Relaxed structures: amorphous SiO2/HfO2 with an oxide layer of 50% Tb and 50% Tl

Each slab has the added oxide between SiO2 below and HfO2 above. Learned potentials melted, quenched and relaxed it. DFT then relaxed only its middle, for up to 12 steps.

A slab (Hf24O104Si24Tb4Tl4), relaxed in r2SCAN:
160
Lattice="10.5 0 0 0 10.5 0 0 0 29" pbc="T T F"
O 7.592 0.254 5.16
O 5.003 0.852 5.151
O 8.409 8.034 5.166
O 2.281 0.068 5.437
O 10.147 10.115 5.386
O 7.334 5.437 5.538
O 4.732 4.597 5.601
O 6.743 2.852 5.706
Si 8.635 9.6 5.688
Si 6.46 1.243 5.821
Si 3.574 0.929 5.949
O 3.147 2.494 5.904
O 2.041 4.934 5.874
O 9.927 5.965 5.971
Si 8.407 6.592 5.996
Si 6.264 4.363 6.156
Si 3.355 4.049 6.289
Si 0.918 10.482 6.335
Si 0.693 5.272 6.742
O 0.814 1.424 7.058
O 8.428 9.501 7.297
O 3.861 0.274 7.425
O 6.341 0.931 7.413
O 0.218 3.897 7.407
O 7.872 6.981 7.488
O 0.94 9.397 7.539
O 5.873 8.886 7.604
O 6.105 4.55 7.788
O 3.555 4.084 7.915
O 1.153 6.205 7.97
Si 7.405 8.448 7.993
Si 0.314 2.493 8.148
Si 5.293 10.36 8.066
O 9.287 2.164 8.541
Si 4.897 4.13 8.828
Si 0.568 9.453 9.133
O 1.184 2.541 9.544
Si 0.97 6.54 9.53
O 9.745 10.321 9.535
O 5.33 2.762 9.561
O 0.224 7.963 9.622
O 7.416 8.458 9.593
O 5.185 10.405 9.66
Si 9.039 1.246 9.845
O 1.853 10.007 9.944
O 4.657 5.147 10.015
O 7.486 1.389 10.178
O 2.45 6.639 10.206
O 0.024 5.471 10.289
O 4.904 7.606 10.488
Si 6.359 2.407 10.766
Si 3.924 6.346 10.757
Si 6.473 7.946 10.799
Si 0.815 2.365 11.149
O 9.776 1.844 11.16
O 7.194 6.568 11.243
Si 5.231 10.409 11.287
O 6.892 3.795 11.424
Si 2.183 10.188 11.538
O 5.617 1.407 11.811
O 6.311 9.263 11.766
O 3.771 10.072 11.84
O 1.744 1.245 11.86
Si 0 5.169 11.907
O 0.808 3.737 12.015
Si 7.348 5.205 12.125
O 3.822 5.932 12.343
O 8.935 5.026 12.423
O 1.531 9.009 12.395
O 0.722 6.365 12.662
Tl 9.453 8.524 12.891
O 6.36 5.566 13.375
Hf 2.248 7.412 13.641
Si 4.794 5.916 13.763
Tl 8.526 1.768 14.117
O 4.295 7.412 14.193
O 4.395 4.865 14.884
O 6.591 2.797 15.032
O 1.995 8.753 15.031
O 1.78 6.205 15.156
O 9.639 7.922 15.208
Tl 2.383 0.887 15.68
O 7.627 0.122 15.818
O 4.647 0.183 15.987
O 6.442 7.809 16.122
Hf 6.155 1.488 16.391
Hf 0.874 7.727 16.432
Tb 4.385 8.55 16.402
Hf 8.111 8.762 16.359
Tb 2.792 4.662 16.527
Tb 6.22 4.635 16.587
Tl 9.713 3.997 16.803
O 4.696 3.03 17.024
O 4.258 6.074 17.377
O 7.395 2.832 17.489
O 8.052 5.726 17.539
O 2.238 8.844 17.5
O 9.952 8.787 17.488
O 1.353 6.059 17.693
O 2.206 2.756 18.082
O 7.652 9.262 18.318
O 9.758 2.269 18.58
O 4.545 9.259 18.642
O 6.105 1.107 19.013
Tb 4.287 2.547 19.117
O 5.95 4.652 19.061
Hf 7.912 2.313 19.335
Hf 4.565 6.083 19.33
O 0.757 0.138 19.406
Hf 7.639 5.936 19.44
Hf 9.658 9.3 19.373
Hf 2.445 9.383 19.402
Hf 0.977 2.314 19.53
Hf 6.229 9.547 19.586
Hf 1.313 6.046 19.71
O 6.076 7.34 19.669
O 0.714 7.986 19.741
O 0.551 4.269 19.878
O 3.258 0.735 20.036
O 3.347 4.518 19.965
O 3.142 7.419 20.031
O 8.52 0.473 20.103
O 8.371 4.153 20.087
O 8.697 7.572 20.09
O 1.961 2.401 21.665
O 7.21 2.405 21.676
O 1.958 5.905 21.67
O 7.206 5.907 21.682
O 1.957 9.396 21.665
O 7.204 9.4 21.678
O 4.49 2.401 21.866
O 9.737 2.403 21.871
O 4.489 5.901 21.863
O 9.735 5.902 21.87
O 4.486 9.398 21.872
O 9.733 9.398 21.874
Hf 3.377 0.649 22.149
Hf 3.375 4.15 22.148
Hf 8.625 0.65 22.16
Hf 8.622 4.151 22.163
Hf 3.372 7.649 22.151
Hf 8.619 7.651 22.165
Hf 0.715 2.399 23.254
Hf 5.96 2.399 23.26
Hf 0.709 5.899 23.256
Hf 5.954 5.9 23.263
Hf 0.713 9.396 23.255
Hf 5.958 9.398 23.263
O 2.008 0.647 23.619
O 7.255 0.652 23.631
O 2.008 4.146 23.622
O 7.254 4.147 23.637
O 2.008 7.652 23.629
O 7.254 7.654 23.643
O 4.813 0.651 23.683
O 10.068 0.65 23.683
O 4.811 4.152 23.68
O 10.067 4.153 23.685
O 4.811 7.646 23.683
O 10.066 7.647 23.687

A slab (Hf24O104Si24Tb4Tl4), relaxed in r2SCAN:
160
Lattice="10.5 0 0 0 10.5 0 0 0 29" pbc="T T F"
O 1.678 7.81 5.062
O 2.26 10.498 5.295
O 1.025 2.388 5.505
O 9.948 6.637 5.527
O 1.518 5.007 5.56
O 4.038 8.484 5.714
O 7.526 5.428 5.833
Si 1.042 6.544 5.844
Si 2.509 8.99 5.82
Si 2.102 1.363 6.17
O 3.497 2.172 6.16
O 5.747 3.474 6.235
O 5.216 6.1 6.195
O 5.687 0.768 6.32
Si 0.705 3.779 6.28
O 9.637 4.157 6.253
Si 9.001 5.64 6.382
Si 6.244 4.941 6.681
Si 4.938 7.596 6.723
Si 4.978 2.168 6.775
O 6.199 8.6 6.995
O 1.365 6.654 7.443
O 2.074 9.091 7.373
Si 6.011 10.142 7.461
O 1.629 1.094 7.719
O 0.963 3.523 7.882
O 8.922 6.267 7.874
O 7.383 0.137 8.129
O 4.189 7.248 8.091
O 9.574 1.588 8.178
O 6.573 4.87 8.288
O 4.911 2.234 8.418
Si 1.471 7.997 8.368
Si 0.591 2.062 8.522
O 4.709 10.22 8.487
O 10.448 8.305 8.795
Si 8.236 1.189 8.997
Si 9.199 7.272 9.123
O 7.42 2.533 9.239
O 3.409 5.014 9.221
Si 3.601 6.639 9.415
Si 4.614 1.051 9.512
O 7.852 7.968 9.536
Si 6.969 4.016 9.605
O 2.335 7.615 9.692
O 0.613 1.801 10.127
O 3.279 1.601 10.327
O 8.785 0.479 10.35
O 9.87 6.443 10.421
O 5.643 3.946 10.534
O 8.102 4.631 10.531
Si 4.277 4.758 10.594
O 5.663 0.809 10.749
O 4.452 6.401 10.822
Si 10.237 0.749 11.061
Si 9.206 5.36 11.451
Tl 7.91 8.741 11.617
O 0.47 9.973 11.609
O 3.39 3.988 11.68
Si 3.123 2.389 11.769
O 10.403 4.285 11.82
Tl 1.183 7.591 12.171
Si 5.622 0.931 12.413
O 9.777 1.695 12.363
O 1.702 2.404 12.557
O 4.17 1.649 12.749
Si 0.191 3.016 12.767
O 8.625 6.021 12.782
O 5.567 9.915 13.002
O 6.82 1.737 13.086
Tl 1.937 10.485 13.753
O 10.254 3.194 14.285
Tl 4.287 6.024 14.335
Tb 8.469 1.281 14.368
O 6.118 7.71 14.421
Si 6.059 9.337 14.501
Tb 8.322 7.235 14.585
O 10.468 7.656 14.556
O 7.655 9.747 14.724
O 2.59 7.737 14.885
Si 1.167 7.242 15.542
O 5.022 9.907 15.569
O 1.295 5.687 16.058
Tb 10.112 4.177 16.27
O 8.649 5.956 16.339
O 1.854 0.63 16.425
O 8.685 2.064 16.364
Tb 3.132 9.355 16.434
O 1.097 8.012 16.993
O 0.384 2.943 17.89
O 3.551 7.762 18.075
O 6.87 0.002 18.224
Hf 8.458 1.345 18.215
O 3.462 2.45 18.223
O 6.683 2.494 18.229
O 6.749 7.684 18.185
O 10.272 0.264 18.311
Hf 1.659 1.331 18.253
O 6.702 5.175 18.269
O 3.426 5.263 18.267
O 10.348 5.49 18.329
Hf 8.378 6.364 18.344
Hf 1.739 6.463 18.306
O 3.521 10.416 18.343
Hf 5.114 1.32 18.712
Hf 5.117 6.521 18.713
O 8.907 8.061 19.365
O 8.754 2.786 19.631
O 1.504 8.015 19.644
Hf 0.002 3.934 19.74
Hf 6.937 9.14 19.693
Hf 3.342 3.829 19.774
Hf 6.867 3.834 19.776
Hf 3.346 9.068 19.805
Hf 10.384 9.392 19.774
O 1.624 2.742 20.043
O 5.117 7.971 20.102
O 1.677 0.015 20.157
O 5.099 2.711 20.166
O 1.667 5.302 20.163
O 8.52 5.279 20.168
O 5.195 10.478 20.244
O 8.567 10.47 20.239
O 5.118 5.236 20.271
O 3.377 4.105 21.887
O 6.879 4.106 21.888
O 10.38 4.107 21.89
O 3.379 9.356 21.875
O 6.876 9.358 21.876
O 10.379 9.361 21.874
O 3.378 1.382 22.07
O 6.878 1.382 22.074
O 10.378 1.387 22.072
O 3.379 6.629 22.081
O 6.88 6.63 22.08
O 10.379 6.632 22.07
Hf 1.628 0.267 22.358
Hf 5.127 0.266 22.356
Hf 8.628 0.269 22.357
Hf 1.628 5.515 22.37
Hf 5.129 5.516 22.372
Hf 8.629 5.515 22.372
Hf 3.378 2.848 23.466
Hf 6.878 2.848 23.468
Hf 10.379 2.848 23.47
Hf 3.379 8.104 23.463
Hf 6.88 8.104 23.462
Hf 10.379 8.103 23.457
O 1.63 4.141 23.843
O 5.127 4.141 23.841
O 8.627 4.141 23.844
O 1.627 9.394 23.828
O 5.126 9.395 23.829
O 8.625 9.394 23.826
O 1.628 1.698 23.888
O 5.127 1.699 23.886
O 8.628 1.699 23.89
O 1.624 6.954 23.892
O 5.129 6.954 23.895
O 8.632 6.955 23.892

A slab (Hf24O104Si24Tb4Tl4), relaxed in r2SCAN:
160
Lattice="10.5 0 0 0 10.5 0 0 0 29" pbc="T T F"
O 8.34 2.939 5.153
O 9.342 5.638 5.393
O 2.795 9.296 5.584
O 4.373 0.968 5.742
O 0.24 7.899 5.717
O 0.444 3.66 5.752
Si 9.357 4.074 5.839
O 2.63 5.498 5.858
O 7.881 7.636 6.114
O 5.598 9.187 6.164
O 5.832 3.13 6.282
Si 9.432 7.019 6.261
Si 4.148 9.952 6.289
O 2.979 3.093 6.358
Si 1.805 4.212 6.483
O 5.072 6.774 6.451
Si 1.552 8.604 6.456
Si 4.413 2.364 6.59
Si 7.42 2.819 6.562
Si 6.339 7.835 6.728
Si 3.541 6.37 6.906
O 8.438 3.956 7.238
O 2.469 7.542 7.321
O 0.802 9.751 7.32
O 7.462 1.465 7.495
O 9.897 6.681 7.801
O 1.189 4.68 7.94
O 3.784 10.035 7.881
O 4.423 2.023 8.178
O 3.766 5.393 8.181
O 6.7 7.83 8.305
O 9.77 1.144 8.546
Si 0.62 0.262 8.559
O 1.883 1.278 8.56
Si 3.447 0.871 8.743
Si 0.252 5.694 8.801
Si 8.202 1.289 8.95
O 7.609 10.285 9.166
O 1.125 6.885 9.441
Si 6.98 8.868 9.551
Si 3.926 5.108 9.817
O 9.965 4.902 9.934
O 0.578 9.894 9.923
O 7.902 2.308 10.105
O 3.051 8.617 10.083
O 3.863 0.551 10.269
O 5.586 9.016 10.328
O 3.524 3.639 10.523
Si 2.123 7.386 10.541
O 5.427 5 10.556
O 3.136 6.159 10.776
O 7.987 8.419 10.76
Si 4.161 9.546 10.785
Tl 0.285 3.043 11.355
Tl 8.225 5.515 11.541
Si 0.672 9.554 11.493
Si 4.836 3.768 11.573
Si 7.394 2.053 11.667
O 5.821 2.507 11.65
O 1.196 8.018 11.738
O 7.424 0.425 11.879
Si 8.189 9.485 12.018
O 1.697 0.054 12.225
O 9.758 9.859 12.161
O 4.074 9.444 12.403
O 8.339 2.935 12.566
O 4.497 4.212 13.093
Si 2.85 10.168 13.292
O 7.806 8.786 13.374
O 3.478 0.977 13.972
O 4.176 6.702 13.961
Tb 5.888 8.028 14.271
Si 4.088 5.141 14.411
O 2.469 9.203 14.505
O 2.522 5.07 14.865
O 6.206 10.166 14.895
Tl 7.259 3.467 15.202
O 7.354 6.849 15.251
Tb 8.372 10.218 15.293
Hf 4.402 0.124 15.58
Tl 2.03 2.816 15.581
Tb 2.585 7.273 15.631
O 4.989 4.918 15.746
O 9.471 1.462 15.834
O 9.643 5.569 15.84
O 9.525 8.375 15.829
Si 8.767 6.926 15.944
O 4.535 8.547 16.031
O 5.014 1.848 16.115
O 3.48 0.054 17.548
O 0.767 7.047 17.495
O 3.55 6.756 17.579
O 0.743 10.312 17.557
Hf 9.945 1.429 17.747
O 8.653 6.934 17.665
O 8.642 10.249 17.659
O 3.633 3.394 17.783
O 6.262 3.425 17.772
O 9.136 3.414 17.817
Hf 9.999 5.243 17.848
O 6.035 6.894 17.835
O 5.962 10.355 17.826
Hf 4.961 5.112 17.898
Hf 10.152 8.684 18.047
Hf 5.001 1.758 18.099
Hf 4.91 8.567 18.079
O 1.159 4.776 18.796
O 1.181 1.847 18.899
Hf 2.211 10.452 19.134
Hf 7.62 3.397 19.285
Tb 2.183 6.844 19.253
Hf 7.427 10.363 19.331
Hf 2.446 3.369 19.356
Hf 7.414 6.886 19.357
O 6.43 5.106 19.528
O 1.058 8.799 19.498
O 8.946 1.528 19.643
O 6.451 1.682 19.57
O 6.353 8.625 19.627
O 3.63 8.755 19.631
O 3.72 5.087 19.738
O 8.984 5.276 19.673
O 8.9 8.612 19.713
O 3.65 1.596 19.758
O 2.542 3.397 21.415
O 7.793 3.397 21.405
O 2.543 6.896 21.417
O 7.794 6.897 21.405
O 2.542 10.399 21.416
O 7.793 10.398 21.406
O 5.068 3.393 21.611
O 10.32 3.394 21.606
O 5.068 6.892 21.609
O 10.321 6.894 21.604
O 5.068 10.393 21.611
O 10.319 10.392 21.607
Hf 3.955 1.643 21.903
Hf 9.207 1.643 21.891
Hf 3.955 5.142 21.902
Hf 9.207 5.143 21.89
Hf 3.956 8.642 21.901
Hf 9.207 8.643 21.89
Hf 1.29 3.392 22.998
Hf 6.544 3.392 22.992
Hf 1.289 6.892 22.998
Hf 6.544 6.892 22.992
Hf 1.29 10.392 22.999
Hf 6.544 10.392 22.993
O 0.143 1.643 23.419
O 2.584 1.646 23.375
O 5.397 1.642 23.424
O 7.837 1.645 23.363
O 0.143 5.144 23.42
O 2.584 5.143 23.374
O 5.397 5.143 23.423
O 7.837 5.145 23.361
O 0.142 8.642 23.42
O 2.585 8.645 23.372
O 5.396 8.642 23.424
O 7.836 8.644 23.36

A slab (Hf24O104Si24Tb4Tl4), relaxed in r2SCAN:
160
Lattice="10.5 0 0 0 10.5 0 0 0 29" pbc="T T F"
O 6.88 1.986 5.271
O 9.453 3.037 5.261
O 0.9 5.006 5.364
O 8.8 5.603 5.485
O 7.811 8.13 5.506
O 8.746 0.333 5.644
O 3.539 5.602 5.662
Si 8.409 1.913 5.847
O 6.226 5.941 5.764
O 4.389 0.881 5.923
Si 9.922 4.499 5.881
O 1.839 7.519 5.875
O 4.967 3.49 5.97
Si 2.026 5.938 6.128
Si 7.684 6.596 6.107
Si 5.539 1.998 6.194
O 10.185 8.838 6.194
O 2.057 10.131 6.175
Si 4.941 5.082 6.281
Si 8.664 9.329 6.254
Si 1.22 8.806 6.618
Si 3.386 0.126 6.965
O 8.416 2.32 7.418
O 10.035 4.465 7.51
O 5.978 1.661 7.74
O 1.813 5.718 7.729
O 7.998 6.759 7.722
O 3.985 9.291 7.651
O 8.048 9.364 7.774
O 4.933 5.23 7.884
O 3.024 1.074 8.208
O 1.264 8.725 8.239
O 1.68 3.224 8.307
Si 0.859 4.606 8.424
O 5.887 7.891 8.433
Si 7.259 2.281 8.533
Si 7.469 8.053 8.574
Si 4.512 8.521 8.952
Si 2.832 2.368 9.115
O 6.739 3.709 9.143
Si 5.271 4.419 9.225
O 10.192 0.128 9.343
O 4.125 3.294 9.382
O 3.556 7.323 9.482
Si 0.619 9.297 9.597
O 7.76 1.318 9.713
O 0.574 5.061 9.953
O 7.746 8.038 10.135
O 4.846 9.467 10.239
Si 9.121 0.787 10.398
O 10.263 8.206 10.439
O 5.177 5.474 10.475
O 2.593 1.706 10.567
O 1.843 9.693 10.558
Si 3.958 6.507 10.818
O 9.767 2.05 11.148
Si 8.849 8.501 11.217
O 2.754 5.618 11.416
Si 2.31 0.417 11.492
Si 1.194 5.044 11.464
O 8.761 10.112 11.451
O 1.297 3.5 11.922
Si 4.748 9.259 11.867
O 4.217 7.628 12.005
O 3.519 10.261 12.339
Si 0.291 2.308 12.393
O 1.191 0.934 12.55
O 8.594 7.71 12.555
Tl 6.158 2.871 12.677
O 0.57 5.884 12.658
O 5.981 9.558 12.774
O 10.072 2.718 13.734
Tb 2.484 6.778 13.847
Si 8.291 7.717 14.162
O 5.101 1.575 14.407
O 6.755 7.301 14.469
Tb 10.275 4.766 14.675
O 6.365 4.191 14.836
O 9.457 6.794 14.802
O 8.545 9.163 14.876
Tb 6.328 9.991 14.954
Tl 2.655 1.066 15.226
O 1.85 5.197 15.155
O 1.802 8.284 15.184
O 4.122 7.078 15.288
Hf 5.813 5.929 15.713
Hf 5.46 2.753 15.973
Tl 9.553 1.451 16.106
O 9.097 3.744 16.142
O 4.464 9.85 16.15
O 4.215 4.457 16.254
Tb 10.335 8.28 16.293
O 6.663 1.127 16.493
O 7.614 6.057 16.735
Hf 3.245 8.367 16.676
Hf 2.448 5.002 17.145
O 0.528 6.253 17.328
O 6.81 9.207 17.384
O 1.515 9.481 17.418
O 1.426 3.323 17.468
O 5.48 6.706 17.631
O 4.375 1.898 17.658
O 6.431 3.519 17.713
Hf 8.209 4.344 17.761
Hf 5.502 0.144 17.991
O 3.006 6.844 18.065
Hf 7.359 7.487 18.249
O 9.32 8.192 18.285
O 3.881 9.47 18.646
O 9.258 2.866 18.701
O 3.635 4.488 18.954
O 8.605 5.832 19.104
Hf 0.589 3.001 19.205
Hf 5.115 3.108 19.243
Hf 10.424 6.628 19.208
Tl 8.758 0.159 19.329
Hf 2.058 9.845 19.259
Hf 4.61 6.316 19.37
O 1.275 1.153 19.739
O 6.022 1.242 19.666
O 0.898 4.868 19.8
O 6.178 7.854 19.814
O 6.018 4.839 19.852
O 1.129 8.216 19.862
O 4.887 2.978 21.467
O 10.136 2.973 21.458
O 4.887 6.478 21.466
O 10.135 6.476 21.459
O 4.888 9.98 21.466
O 10.137 9.978 21.463
O 2.167 2.979 21.654
O 7.416 2.98 21.66
O 2.167 6.477 21.658
O 7.416 6.481 21.666
O 2.168 9.977 21.657
O 7.418 9.982 21.661
Hf 1.053 1.227 21.939
Hf 6.302 1.231 21.95
Hf 1.054 4.726 21.941
Hf 1.054 8.227 21.942
Hf 6.305 8.232 21.949
Hf 6.304 4.73 21.951
Hf 3.638 2.977 23.049
Hf 8.892 2.977 23.047
Hf 8.894 6.478 23.05
Hf 3.64 9.977 23.049
Hf 8.892 9.98 23.049
Hf 3.641 6.476 23.05
O 4.938 1.228 23.426
O 10.19 1.228 23.419
O 4.939 4.729 23.425
O 10.19 4.726 23.415
O 4.938 8.227 23.422
O 10.19 8.223 23.418
O 2.495 1.23 23.465
O 7.747 1.231 23.474
O 2.495 4.727 23.471
O 7.749 4.729 23.476
O 2.496 8.228 23.472
O 7.748 8.234 23.476

A slab (Hf24O104Si24Tb4Tl4), relaxed in r2SCAN:
160
Lattice="10.5 0 0 0 10.5 0 0 0 30" pbc="T T F"
O 8.882 0.385 5.401
O 0.942 1.291 5.495
O 3.593 0.827 5.628
O 0.524 9.231 5.624
O 6.196 0.616 5.714
O 0.556 6.672 5.856
Si 10.387 0.167 5.981
O 2.601 3.229 6.137
Si 7.65 1.052 6.247
Si 2.325 1.642 6.237
O 7.774 2.646 6.194
O 9.667 4.363 6.353
O 2.803 8.039 6.36
O 5.389 7.23 6.543
Si 1.197 8.036 6.477
Si 4.857 0.524 6.612
O 7.023 5.058 6.617
O 4.294 5.002 6.948
Si 0.125 5.529 6.922
Si 8.195 3.984 6.973
Si 5.708 5.776 7.205
Si 4.173 8.086 7.221
O 4.696 9.592 7.313
Si 2.924 4.26 7.352
O 10.269 0.291 7.592
O 1.544 5.079 7.582
O 7.701 0.554 7.799
O 2.305 1.253 7.841
O 4.858 1.587 7.87
O 9.619 6.216 8.016
O 0.794 8.129 8.074
O 8.791 8.791 8.496
Si 8.999 10.402 8.502
O 8.339 3.732 8.57
Si 3.509 1.893 8.747
O 3.883 7.493 8.715
O 3.242 3.494 8.757
O 5.988 5.991 8.793
Si 9.894 7.629 8.752
O 8.883 1.042 9.698
Si 8.17 2.683 9.813
Si 4.862 6.663 9.803
O 6.666 2.647 10.206
O 3.627 1.433 10.265
O 10.116 7.491 10.342
Tl 0.834 4.509 10.634
O 3.896 5.716 10.711
Tl 2.968 9.566 10.845
O 5.655 7.533 10.874
O 9.297 2.783 11.024
O 5.514 10.057 11.095
O 10.08 10.07 11.055
O 7.934 8.605 11.16
Si 9.511 8.589 11.42
Si 9.299 1.066 11.474
Si 6.377 8.813 11.587
Tb 5.456 1.723 11.712
O 7.819 0.814 12.085
Si 3.918 5.224 12.314
O 4.804 3.916 12.48
O 2.324 4.964 12.735
O 10.146 1.195 12.895
O 9.948 8.104 12.876
O 4.255 6.542 13.247
O 6.47 8.721 13.225
O 2.026 8.055 13.459
O 5.626 0.632 13.733
O 0.393 3.572 13.655
Si 0.473 1.993 14.05
Si 0.535 7.731 14.04
Si 1.415 4.757 14.104
Si 3.396 7.536 14.25
Tb 8.079 0.692 14.254
O 1.907 1.404 14.348
O 0.452 6.087 14.309
Si 5.642 9.63 14.329
Tl 6.717 4.9 14.536
O 4.246 8.881 14.543
O 7.774 2.677 14.639
Tl 4.408 2.37 15.347
O 10.058 1.651 15.395
O 2.214 4.345 15.422
O 0.056 8.393 15.409
O 2.904 6.823 15.564
O 6.639 9.808 15.626
Tb 1.518 0.793 16.521
Hf 8.628 2.921 16.505
O 9.036 4.858 16.458
O 3.644 0.391 16.703
Tb 10.084 6.67 16.789
O 6.723 3.067 16.971
Hf 3.106 5.322 16.996
O 4.898 6.154 17.111
O 8.327 0.908 17.47
O 7.88 8.075 17.72
Hf 6.87 10.076 17.72
O 1.444 2.555 17.754
O 4.026 3.675 17.786
O 1.497 6.199 17.904
O 5.312 8.769 18.238
O 1.784 9.924 18.172
Hf 6.236 6.935 18.276
O 5.576 0.987 18.461
O 9.304 2.997 18.525
Hf 3.845 10.2 18.532
Hf 5.695 3.091 18.602
O 6.764 4.966 18.8
O 9.553 6.394 18.997
O 9.818 9.926 19.113
Hf 8.66 4.579 19.537
Hf 8.91 1.223 19.571
Hf 1.649 2.897 19.62
Hf 8.852 8.27 19.722
O 3.026 1.207 19.814
O 2.768 4.803 19.846
O 7.435 10.014 19.805
Hf 1.169 6.184 19.918
O 3.001 8.623 19.871
Hf 1.194 9.887 20.031
O 7.375 2.814 20.062
O 7.124 7.083 20.094
O 0.346 1.402 20.239
O 0.234 4.439 20.182
O 0.348 8.053 20.395
O 4.895 3.084 20.93
O 4.794 6.539 21.126
O 4.861 10.069 21.12
O 8.322 1.167 21.625
O 8.245 4.847 21.551
Hf 3.866 1.306 21.739
Hf 3.808 4.81 21.671
O 2.32 6.534 21.708
Hf 3.854 8.302 21.682
O 8.325 8.416 21.674
O 2.458 3.004 21.75
O 2.363 10.117 21.794
Hf 6.764 3.052 22.007
Hf 6.763 6.556 22.006
Hf 6.763 10.053 22.01
O 5.873 1.303 22.632
O 5.875 4.804 22.625
O 5.873 8.303 22.633
O 10.349 3.043 22.663
O 10.348 6.549 22.666
O 10.347 10.047 22.674
Hf 9.285 1.301 23.379
Hf 9.287 4.802 23.366
Hf 9.285 8.302 23.375
O 2.926 1.299 23.552
Hf 1.599 3.048 23.599
O 2.928 4.803 23.551
Hf 1.6 6.55 23.601
O 2.93 8.302 23.563
Hf 1.6 10.047 23.605
O 8.071 3.051 23.726
O 8.069 6.545 23.722
O 8.069 10.047 23.732
O 0.56 1.302 24.448
O 0.56 4.796 24.439
O 0.559 8.296 24.446

A slab (Hf24O104Si24Tb4Tl4), relaxed in r2SCAN:
160
Lattice="10.5 0 0 0 10.5 0 0 0 29" pbc="T T F"
O 8.595 2.858 5.189
O 0.786 3.398 5.366
O 10.207 0.818 5.454
O 5.875 2.416 5.511
O 2.65 5.409 5.528
O 3.262 2.797 5.664
O 3.583 8.041 5.738
O 1.741 9.798 5.73
Si 10.053 2.413 5.792
O 4.184 0.282 5.95
Si 7.246 3.088 6.091
Si 2.167 3.931 6.069
O 9.866 8.601 6.148
Si 4.482 1.883 6.195
O 5.073 6.066 6.302
Si 3.532 6.531 6.342
O 7.477 7.368 6.339
Si 3.209 9.513 6.325
Si 0.245 10.005 6.264
O 7.181 4.684 6.373
Si 6.567 6.095 6.876
Si 8.673 8.107 7.172
O 10.048 2.59 7.402
O 7.49 2.323 7.5
O 2.063 4.099 7.703
O 4.572 2.184 7.784
O 2.935 6.519 7.862
O 3.147 9.309 7.928
O 0.291 10.341 7.854
O 8.343 9.506 7.967
Si 8.811 2.454 8.422
O 8.938 7.068 8.441
O 6.499 6.269 8.497
Si 2.335 5.307 8.774
Si 9.527 10.202 8.864
O 8.556 4.135 8.956
Si 8.039 5.762 9.143
O 9.035 1.189 9.381
Si 4.485 1.883 9.365
Si 3.534 9.622 9.41
O 4.641 0.282 9.532
O 1.033 5.367 9.734
O 3.569 5.203 9.873
O 2.982 2.179 9.969
O 4.2 8.329 10.068
O 9.886 9.317 10.149
O 2.157 9.935 10.227
O 5.562 2.646 10.306
O 7.947 5.924 10.749
Si 1.122 4.97 11.329
Si 3.817 5.642 11.436
Si 2.619 2.233 11.559
Si 4.602 8.44 11.63
O 1.602 3.462 11.689
Si 9.668 9.016 11.723
O 5.987 9.183 11.804
Si 2.006 9.942 11.831
Si 5.348 2.995 11.925
O 10.168 5.086 11.921
O 2.287 5.893 12.002
O 4.64 6.896 12.041
O 4.668 4.465 12.065
Si 8.82 5.995 12.143
O 9.422 7.504 12.128
O 8.481 9.967 12.239
O 1.79 1.001 12.273
Tl 8.766 2.49 12.299
O 4.012 2.117 12.369
O 3.339 9.213 12.409
O 0.634 9.322 12.427
O 6.578 2.896 12.876
Si 7.054 9.555 13.006
O 8.223 5.456 13.498
O 6.472 0.273 13.824
O 7.293 8.232 13.87
Tb 0.353 1.047 14.771
Tl 1.703 7.696 14.785
O 9.15 2.528 14.867
Tl 5.001 8.373 15.098
Tl 4.559 3.984 15.174
O 9.23 10.168 15.267
Tb 7.525 1.091 15.531
Tb 8.423 4.592 15.531
Tb 8.392 8.13 15.761
O 1.472 9.96 15.891
O 1.474 2.439 15.999
O 6.852 6.293 16.14
O 10.005 6.347 16.051
O 6.716 3.186 16.298
O 6.707 9.486 16.396
O 9.753 4.24 17.632
Hf 0.89 2.937 17.732
O 1.858 7.809 17.737
O 9.823 8.375 17.708
Hf 0.898 9.709 17.714
O 7.491 1.083 17.848
O 4.685 4.565 17.785
O 1.837 4.8 17.792
Hf 0.5 6.308 17.782
O 4.714 8.067 17.816
O 4.981 1.079 17.94
O 10.393 1.054 17.852
Hf 5.923 6.308 17.886
Hf 6.231 2.863 18.235
Hf 6.212 9.801 18.278
O 7.214 7.763 18.531
O 7.156 4.861 18.6
O 2.441 2.637 19.045
O 2.449 9.999 19.006
Hf 8.94 1.069 19.349
Hf 3.366 4.643 19.335
Hf 3.376 7.993 19.33
Hf 3.668 1.077 19.436
Hf 8.855 4.36 19.456
Hf 8.862 8.272 19.478
O 9.832 6.306 19.591
O 7.686 2.702 19.676
O 2.31 6.326 19.742
O 7.687 9.932 19.686
O 10.22 2.818 19.848
O 4.84 6.314 19.81
O 4.869 2.868 19.881
O 4.848 9.773 19.897
O 10.224 9.821 19.865
O 3.745 1.066 21.519
O 8.996 1.072 21.513
O 3.741 4.57 21.517
O 8.99 4.572 21.514
O 3.744 8.07 21.52
O 8.993 8.063 21.517
O 1.021 1.065 21.715
O 6.273 1.066 21.706
O 1.019 4.566 21.72
O 6.269 4.566 21.707
O 1.021 8.06 21.718
O 6.27 8.067 21.708
Hf 5.155 2.815 21.998
Hf 10.406 2.815 22.001
Hf 5.154 6.316 21.997
Hf 10.405 6.313 22.007
Hf 5.154 9.817 22.001
Hf 10.408 9.813 22
Hf 2.492 1.063 23.105
Hf 7.742 1.066 23.096
Hf 2.493 4.564 23.106
Hf 7.739 4.565 23.098
Hf 2.492 8.062 23.107
Hf 7.74 8.065 23.099
O 1.344 2.814 23.531
O 3.785 2.815 23.471
O 6.592 2.816 23.524
O 9.033 2.818 23.47
O 1.345 6.313 23.538
O 3.788 6.316 23.474
O 6.593 6.316 23.523
O 9.034 6.315 23.478
O 1.343 9.812 23.53
O 3.786 9.818 23.477
O 6.593 9.816 23.525
O 9.034 9.819 23.467
